Relaxed surfaces of AlAs (P63mc)

Miller indices refer to the conventional cell with roughly a = 4.0 Å, c = 6.6 Å. A slab's termination, or an adsorbate's site, needn't be the most stable one. Unless it was free, the lattice is the bulk crystal's, which may come from another functional.

A (10-10) slab (8 Al and 8 As atoms), relaxed in r2SCAN:
16
Lattice="4.0071 0 0 0 6.585 0 0 0 25.4876" pbc="T T F"
As 2.004 2.55 6.743
Al 2.004 0.334 7.507
Al 0 3.153 8.03
As 0 5.684 8.113
As 0 2.422 10.409
Al 0 6.54 10.462
Al 2.004 3.227 11.57
As 2.004 5.697 11.598
As 2.004 2.405 13.889
Al 2.004 6.519 13.918
Al 0 3.247 15.025
As 0 5.715 15.079
As 0 2.391 17.375
Al 0 6.446 17.458
Al 2.004 3.626 17.981
As 2.004 5.842 18.745

A (11-20) slab (14 Al and 14 As atoms), relaxed in r2SCAN:
28
Lattice="6.585 0 0 0 6.9405 0 0 0 25.9414" pbc="T T F"
As 5.771 2.202 6.774
As 2.479 4.739 6.774
Al 3.52 2.691 7.438
Al 0.227 4.25 7.438
Al 6.52 1.196 8.884
Al 3.228 5.745 8.884
As 2.42 1.141 8.957
As 5.713 5.799 8.957
Al 3.244 2.308 10.98
As 5.717 2.307 10.952
As 2.425 4.633 10.952
Al 6.537 4.632 10.98
As 2.415 1.146 12.971
Al 6.534 1.168 12.971
Al 3.242 5.772 12.971
As 5.708 5.794 12.971
Al 3.244 2.308 14.961
As 5.717 2.307 14.989
As 2.425 4.633 14.989
Al 6.537 4.632 14.961
As 2.42 1.141 16.984
As 5.713 5.799 16.984
Al 6.52 1.196 17.057
Al 3.228 5.745 17.057
Al 3.52 2.691 18.504
Al 0.227 4.25 18.504
As 5.771 2.202 19.168
As 2.479 4.739 19.168

A (21-30) slab (16 Al and 16 As atoms), relaxed in r2SCAN:
32
Lattice="6.585 0 0 0 10.6018 0 0 0 23.5387" pbc="T T F"
As 2.474 8.426 6.766
As 5.753 5.933 7.255
Al 0.24 8.051 7.523
Al 3.502 6.545 7.816
As 2.511 1.587 8.022
Al 3.14 9.898 8.629
As 5.663 9.844 8.703
Al 0.291 1.337 8.766
Al 6.509 5.333 9.51
As 2.409 5.264 9.573
Al 3.205 2.937 9.931
As 5.691 3.045 9.999
As 2.397 9.077 10.868
Al 6.5 9.075 10.936
Al 3.223 6.792 11.334
As 5.701 6.786 11.352
As 2.408 2.301 12.187
Al 6.516 2.295 12.204
Al 3.207 0.012 12.603
As 5.689 0.01 12.671
As 2.399 6.042 13.54
Al 6.498 6.15 13.608
Al 3.217 3.755 14.029
As 5.702 3.824 13.965
Al 3.584 7.75 14.773
As 2.37 9.845 14.836
Al 6.432 9.791 14.909
As 5.804 7.501 15.517
Al 0.209 2.543 15.723
Al 3.533 1.036 16.016
As 2.461 3.154 16.284
As 5.767 0.661 16.773

A (10-13) slab (28 Al and 28 As atoms), relaxed in r2SCAN with the first 24 atoms held:
56
Lattice="8.0142 0 0 2.0036 12.3186 0 0 0 25.5885" pbc="T T F"
Al 2.004 6.257 10.67
Al 6.011 6.257 10.67
As 4.007 10.508 10.899
As 8.014 10.508 10.899
Al 2.004 11.927 10.979
Al 6.011 11.927 10.979
As 2.004 3.86 11.208
As 6.011 3.86 11.208
Al 4.007 3.324 12.525
Al 8.014 3.324 12.525
As 2.004 7.575 12.754
As 6.011 7.575 12.754
Al 4.007 8.995 12.834
Al 8.014 8.995 12.834
As 4.007 0.927 13.063
As 8.014 0.927 13.063
Al 2.004 0.391 14.38
Al 6.011 0.391 14.38
As 4.007 4.642 14.609
As 8.014 4.642 14.609
Al 2.004 6.062 14.689
Al 6.011 6.062 14.689
As 4.007 10.313 14.918
As 8.014 10.313 14.918
As 6.005 3.934 7.01
As 2.009 3.951 6.99
As 2.046 9.51 7.289
As 5.968 9.51 7.289
Al 6.734 11.718 7.554
Al 9.295 11.718 7.553
Al 8.012 5.05 7.743
Al 4.01 5.068 7.761
Al 8.014 9.212 8.658
Al 4.007 9.284 8.708
Al 2.004 2.59 9.029
As 3.992 1.16 9.063
As 8.03 1.16 9.062
Al 6.011 2.58 9.069
As 8.014 6.829 9.391
As 4.007 6.854 9.394
Al 2.005 9.807 16.328
Al 6.009 9.936 16.293
As 6.012 1.676 16.415
As 2.002 1.839 16.509
Al 4.1 3.161 16.616
Al 7.92 3.162 16.613
As 6.01 7.517 16.7
As 2.004 7.286 16.878
Al 7.88 6.287 17.549
Al 4.141 6.288 17.554
Al 8.021 12.043 17.819
Al 4.001 12.124 17.821
As 2.022 10.928 18.512
As 5.994 10.958 18.519
As 4.741 4.308 18.753
As 7.281 4.308 18.751
